Relaxed structures: F-43m ZnS(110) on I4/mmm Ba4Sb2O(001)

4 cells of ZnS(110) on 3 of Ba4Sb2O(001), with [1-10] along [1-10]; the film is strained by +3.7% and −2.2% in the plane and −1.1% along its normal. The learned potential PET-MAD placed the film on the substrate, for up to three pairs of terminations. DFT then relaxed up to 6 Å on each side of the interface, with the rest of the substrate held and the rest of the film rigid, and the same atoms of each slab alone.

The interface (36 Ba, 9 O, 40 S, 18 Sb and 40 Zn atoms), relaxed in r2SCAN+rVV10:
143
Lattice="5.2513 5.2513 0 -10.5025 5.2513 0 0 0 57.6" pbc="T T F"
Ba 0 0.003 6.891
Ba -5.252 5.254 6.891
Ba 0 5.254 6.891
Sb -2.625 2.626 7.458
Sb 2.627 2.626 7.458
Sb -2.625 7.878 7.458
O -10.497 5.254 9.527
O -5.246 5.254 9.527
O 0.005 5.254 9.527
Ba -5.248 2.629 9.878
Ba 0.003 2.629 9.878
Ba -7.879 5.251 9.875
Ba -2.628 5.251 9.875
Ba 2.623 5.251 9.875
Ba -5.248 7.88 9.878
Sb -2.626 2.626 12.512
Sb 2.626 2.626 12.512
Sb -2.626 7.877 12.512
Ba 0 0 13.112
Ba -5.251 5.251 13.112
Ba 0 5.251 13.112
Ba -2.626 2.626 16.011
Ba 2.626 2.626 16.011
Ba -2.626 7.877 16.011
Sb 0 0 16.611
Sb -5.251 5.251 16.611
Sb 0 5.251 16.611
Ba -5.251 2.626 19.119
O -2.626 2.626 19.119
Ba 0 2.626 19.119
O 2.626 2.626 19.119
Ba -7.877 5.251 19.119
Ba -2.626 5.251 19.119
Ba 2.626 5.251 19.119
Ba -5.251 7.877 19.119
O -2.626 7.877 19.119
Sb 0 0 21.628
Sb -5.251 5.251 21.628
Sb 0 5.251 21.628
Ba -2.626 2.626 22.227
Ba 2.626 2.626 22.227
Ba -2.626 7.877 22.227
Ba 0 0 25.127
Ba -5.251 5.251 25.127
Ba 0 5.251 25.127
Sb -2.626 2.626 25.726
Sb 2.626 2.626 25.726
Sb -2.626 7.877 25.726
O -5.247 5.245 27.751
O -0.037 5.288 27.863
Ba 0.015 2.647 28.094
Ba 2.6 5.235 28.094
Ba -5.256 2.646 28.218
Ba -7.818 5.249 28.228
Ba -2.645 5.256 28.216
Ba -5.251 7.817 28.227
O -5.202 10.451 28.236
Sb -2.453 2.45 30.482
Sb 2.468 2.779 30.681
Sb -2.635 7.882 30.857
Ba -5.189 10.434 31.136
Ba -0.044 5.286 31.628
Ba -5.645 5.642 32.56
Zn -3.161 3.152 32.732
Zn 2.22 3.023 33.364
Zn -2.177 7.42 33.422
S -2.369 5.026 33.759
S -8.779 6.04 33.771
S 0.218 7.61 33.759
S -6.048 8.769 33.772
Zn -0.349 0.34 34.528
S 1.048 4.192 35.313
Zn -1.28 4.035 35.534
Zn 1.204 6.519 35.533
S -1.712 1.7 35.632
S -5.579 5.569 35.628
S -2.925 8.167 35.564
Zn -7.825 5.202 35.737
Zn -5.212 7.814 35.738
Zn 1.911 3.327 37.363
Zn -4.581 4.569 37.44
Zn -1.961 7.201 37.448
Zn -0.681 0.669 37.517
S -2.27 4.899 37.466
S -8.896 6.263 37.498
S 0.342 7.509 37.465
S -6.276 8.884 37.498
S -1.642 1.63 39.34
Zn -1.321 3.935 39.341
S 0.984 4.256 39.34
Zn -7.885 5.248 39.341
S -5.58 5.569 39.34
Zn 1.305 6.561 39.341
Zn -5.259 7.873 39.341
S -2.955 8.194 39.34
Zn -0.664 0.653 41.219
Zn 1.961 3.279 41.219
Zn -4.603 4.591 41.219
S -2.299 4.912 41.218
S -8.863 6.225 41.218
Zn -1.977 7.217 41.219
S 0.327 7.538 41.218
S -6.237 8.851 41.218
S -1.642 1.63 43.096
Zn -1.321 3.935 43.097
S 0.984 4.256 43.096
Zn -7.885 5.248 43.097
S -5.58 5.569 43.096
Zn 1.305 6.561 43.097
Zn -5.259 7.873 43.097
S -2.955 8.194 43.096
Zn -0.664 0.653 44.976
Zn 1.961 3.279 44.976
Zn -4.603 4.591 44.976
S -2.299 4.912 44.975
S -8.863 6.225 44.975
Zn -1.977 7.217 44.976
S 0.327 7.538 44.975
S -6.237 8.851 44.975
Zn -1.311 3.927 46.822
Zn -7.875 5.24 46.822
Zn 1.314 6.553 46.822
Zn -5.25 7.865 46.822
S -1.628 1.617 46.87
S 0.998 4.243 46.87
S -5.566 5.555 46.87
S -2.941 8.181 46.87
S -2.296 4.911 48.711
S -8.86 6.224 48.711
S 0.329 7.537 48.711
S -6.235 8.85 48.711
Zn -0.665 0.655 48.813
Zn 1.96 3.281 48.813
Zn -4.604 4.594 48.813
Zn -1.978 7.22 48.813
Zn -1.05 3.661 50.141
Zn -7.614 4.974 50.141
Zn 1.576 6.287 50.141
Zn -4.988 7.6 50.141
S -1.584 1.57 50.719
S 1.042 4.196 50.719
S -5.522 5.509 50.719
S -2.897 8.134 50.719

The strained slab of F-43m ZnS(110) alone (40 S and 40 Zn atoms), relaxed in r2SCAN+rVV10:
80
Lattice="5.2513 5.2513 0 -10.5025 5.2513 0 0 0 30.24" pbc="T T F"
S -2.239 4.848 6.559
S -8.804 6.16 6.558
S 0.387 7.473 6.559
S -6.178 8.787 6.559
Zn -0.394 0.375 7.138
Zn 2.232 3.001 7.138
Zn -4.331 4.313 7.138
Zn -1.704 6.939 7.137
Zn -1.32 3.933 8.463
Zn -7.884 5.245 8.463
Zn 1.304 6.558 8.464
Zn -5.259 7.871 8.464
S -1.641 1.625 8.568
S 0.987 4.249 8.568
S -5.577 5.563 8.567
S -2.952 8.188 8.567
S -2.281 4.893 10.409
S -8.846 6.205 10.409
S 0.344 7.519 10.41
S -6.22 8.832 10.41
Zn -0.653 0.639 10.452
Zn 1.973 3.264 10.453
Zn -4.591 4.578 10.452
Zn -1.966 7.203 10.452
S -1.641 1.625 12.303
Zn -1.32 3.93 12.304
S 0.984 4.251 12.303
Zn -7.884 5.243 12.304
S -5.58 5.564 12.303
Zn 1.306 6.556 12.304
Zn -5.258 7.869 12.304
S -2.954 8.19 12.303
Zn -0.663 0.648 14.182
Zn 1.962 3.274 14.182
Zn -4.602 4.587 14.182
S -2.297 4.907 14.181
S -8.862 6.22 14.181
Zn -1.976 7.212 14.182
S 0.328 7.533 14.181
S -6.236 8.846 14.181
S -1.641 1.625 16.059
Zn -1.32 3.93 16.06
S 0.984 4.251 16.059
Zn -7.884 5.243 16.06
S -5.58 5.564 16.059
Zn 1.306 6.556 16.06
Zn -5.258 7.869 16.06
S -2.954 8.19 16.059
Zn -0.663 0.648 17.938
Zn 1.962 3.274 17.938
Zn -4.602 4.587 17.938
S -2.297 4.907 17.937
S -8.862 6.22 17.937
Zn -1.976 7.212 17.938
S 0.328 7.533 17.937
S -6.236 8.846 17.937
S -1.627 1.612 19.833
Zn -1.31 3.922 19.785
S 0.999 4.238 19.833
Zn -7.874 5.235 19.785
S -5.565 5.551 19.833
Zn 1.315 6.548 19.785
Zn -5.249 7.861 19.785
S -2.94 8.176 19.833
S -2.295 4.906 21.674
S -8.859 6.219 21.674
S 0.33 7.532 21.674
S -6.234 8.845 21.674
Zn -0.664 0.651 21.776
Zn 1.961 3.276 21.776
Zn -4.603 4.589 21.776
Zn -1.977 7.215 21.776
Zn -1.049 3.656 23.103
Zn -7.613 4.969 23.103
Zn 1.577 6.282 23.103
Zn -4.987 7.595 23.103
S -1.583 1.565 23.682
S 1.043 4.191 23.682
S -5.521 5.504 23.682
S -2.896 8.13 23.682
